Relaxed structures: P-3m1 HfTe2(0001) on Fm-3m La(111)

12 cells of HfTe2(0001) on 13 of La(111), with [1-100] along [3-41]; the film is strained by −2.4% and −2.4% in the plane and +2.0% along its normal. The learned potential PET-MAD placed the film on the substrate, for up to three pairs of terminations. DFT then relaxed up to 6 Å on each side of the interface, with the rest of the substrate held and the rest of the film rigid, and the same atoms of each slab alone.

The interface (24 Hf, 52 La and 48 Te atoms), relaxed in r2SCAN+rVV10:
124
Lattice="-3.7156 12.8713 0 -9.2891 -9.6535 0 0 0 35.84" pbc="T T F"
La -7.428 -6.446 7.016
La -9.286 -3.228 7.016
La -5.57 -3.228 7.016
La -11.143 -0.01 7.016
La -7.428 -0.01 7.016
La -3.712 -0.01 7.016
La -9.286 3.208 7.016
La -5.57 3.208 7.016
La -1.854 3.208 7.016
La -7.428 6.426 7.016
La -3.712 6.426 7.016
La -5.57 9.643 7.016
La -3.712 12.861 7.016
La -9.283 -5.374 9.81
La -5.567 -5.374 9.81
La -11.14 -2.156 9.81
La -7.425 -2.156 9.81
La -3.709 -2.156 9.81
La -9.283 1.062 9.81
La -5.567 1.062 9.81
La -1.851 1.062 9.81
La -11.14 4.279 9.81
La -7.425 4.279 9.81
La -3.709 4.279 9.81
La -5.567 7.497 9.81
La -3.709 10.715 9.81
La -1.92 -1.011 12.629
La -1.884 5.254 12.599
La -7.299 2.139 12.706
La -3.733 2.149 12.684
La -7.314 -4.079 12.793
La -11.283 2.213 12.843
La -3.67 8.453 12.84
La -9.127 -0.943 12.892
La -9.507 5.334 12.879
La -7.24 8.394 12.86
La -9.398 -7.258 13.149
La -5.311 -1.1 13.147
La -5.635 5.222 13.113
La -10.345 -2.964 15.311
La -9.231 2.26 15.52
La -4.599 10.517 15.549
La -8.581 -8.642 16.042
La -7.609 -4.726 16.005
La -4.069 -3.692 15.987
La -7.055 -0.889 16.044
La -3.073 0.196 15.997
La -5.789 2.765 16.014
La -2.254 3.805 16.014
La -8.637 5.615 16.014
La -4.779 6.745 16.066
La -11.031 -0.159 16.382
Te -7.102 -6.869 18.422
Te -9.904 -4.123 18.416
Te -6.172 -3.083 18.43
Te -2.441 -2.032 18.443
Te -5.249 0.645 18.432
Te -1.521 1.714 18.422
Te -8.037 3.312 18.431
Te -4.326 4.42 18.443
Te -7.085 7.105 18.447
Te -11.732 2.233 18.46
Te -8.897 -0.43 18.622
Te -3.423 8.135 18.61
Hf -8.662 -8.471 20.286
Hf -7.734 -4.705 20.269
Hf -4.016 -3.627 20.304
Hf -3.077 0.129 20.287
Hf -5.839 2.783 20.299
Hf -2.145 3.868 20.276
Hf -8.653 5.476 20.282
Hf -10.489 -2.085 20.387
Hf -6.719 -0.966 20.36
Hf -9.549 1.774 20.363
Hf -4.959 6.516 20.354
Hf -4.063 10.344 20.362
Te -9.264 -6.323 22.035
Te -5.565 -5.252 22.037
Te -8.3 -2.595 22.101
Te -4.579 -1.496 22.096
Te -0.92 -0.382 22.091
Te -11.129 0.124 22.055
Te -7.379 1.198 22.095
Te -3.679 2.263 22.061
Te -10.205 3.909 22.077
Te -6.508 4.916 22.071
Te -2.773 5.973 22.102
Te -5.578 8.692 22.094
Te -7.096 -6.858 25.334
Te -9.882 -4.176 25.334
Te -6.167 -3.103 25.334
Te -2.451 -2.031 25.334
Te -8.953 -0.422 25.334
Te -5.238 0.651 25.334
Te -1.522 1.723 25.334
Te -11.74 2.26 25.334
Te -8.024 3.332 25.334
Te -4.309 4.405 25.334
Te -7.096 7.087 25.334
Te -3.38 8.159 25.334
Hf -8.637 -8.469 27.126
Hf -7.708 -4.715 27.126
Hf -3.993 -3.642 27.126
Hf -10.495 -2.033 27.126
Hf -6.779 -0.96 27.126
Hf -3.064 0.112 27.126
Hf -9.566 1.721 27.126
Hf -5.85 2.794 27.126
Hf -2.135 3.866 27.126
Hf -8.637 5.475 27.126
Hf -4.921 6.548 27.126
Hf -3.993 10.302 27.126
Te -9.265 -6.323 28.919
Te -5.549 -5.251 28.919
Te -8.336 -2.569 28.919
Te -4.62 -1.497 28.919
Te -0.905 -0.424 28.919
Te -11.123 0.112 28.919
Te -7.407 1.185 28.919
Te -3.692 2.258 28.919
Te -10.194 3.866 28.919
Te -6.478 4.939 28.919
Te -2.763 6.012 28.919
Te -5.549 8.693 28.919

The strained slab of P-3m1 HfTe2(0001) alone (24 Hf and 48 Te atoms), relaxed in r2SCAN+rVV10:
72
Lattice="-3.7156 12.8713 0 -9.2891 -9.6535 0 0 0 24" pbc="T T F"
Te -7.137 -6.879 6.754
Te -9.924 -4.197 6.754
Te -6.21 -3.125 6.754
Te -2.494 -2.052 6.754
Te -8.996 -0.443 6.754
Te -5.281 0.63 6.754
Te -1.565 1.702 6.754
Te -11.782 2.238 6.754
Te -8.067 3.312 6.754
Te -4.351 4.385 6.754
Te -7.138 7.066 6.754
Te -3.422 8.139 6.754
Hf -8.681 -8.496 8.548
Hf -7.753 -4.742 8.549
Hf -4.039 -3.666 8.549
Hf -10.539 -2.058 8.549
Hf -6.825 -0.987 8.548
Hf -3.109 0.088 8.547
Hf -9.611 1.696 8.55
Hf -5.895 2.769 8.549
Hf -2.179 3.841 8.549
Hf -8.68 5.45 8.549
Hf -4.966 6.524 8.547
Hf -4.039 10.277 8.55
Te -9.305 -6.344 10.341
Te -5.589 -5.27 10.342
Te -8.376 -2.589 10.341
Te -4.661 -1.516 10.341
Te -0.946 -0.443 10.341
Te -11.163 0.093 10.341
Te -7.447 1.165 10.341
Te -3.732 2.238 10.34
Te -10.234 3.847 10.341
Te -6.518 4.92 10.341
Te -2.804 5.992 10.341
Te -5.59 8.674 10.341
Te -7.134 -6.879 13.661
Te -9.921 -4.197 13.661
Te -6.205 -3.124 13.661
Te -2.49 -2.052 13.661
Te -8.992 -0.443 13.661
Te -5.276 0.63 13.661
Te -1.561 1.702 13.661
Te -11.779 2.239 13.661
Te -8.063 3.311 13.661
Te -4.348 4.384 13.661
Te -7.134 7.065 13.661
Te -3.419 8.138 13.661
Hf -8.676 -8.49 15.453
Hf -7.747 -4.736 15.453
Hf -4.031 -3.663 15.453
Hf -10.534 -2.054 15.453
Hf -6.818 -0.982 15.453
Hf -3.102 0.091 15.453
Hf -9.605 1.7 15.453
Hf -5.889 2.772 15.453
Hf -2.174 3.845 15.453
Hf -8.676 5.454 15.453
Hf -4.96 6.527 15.453
Hf -4.031 10.281 15.453
Te -9.304 -6.344 17.246
Te -5.588 -5.272 17.246
Te -8.375 -2.59 17.246
Te -4.659 -1.518 17.246
Te -0.944 -0.445 17.246
Te -11.162 0.091 17.246
Te -7.446 1.164 17.246
Te -3.73 2.236 17.246
Te -10.233 3.845 17.246
Te -6.517 4.918 17.246
Te -2.801 5.991 17.246
Te -5.588 8.672 17.246
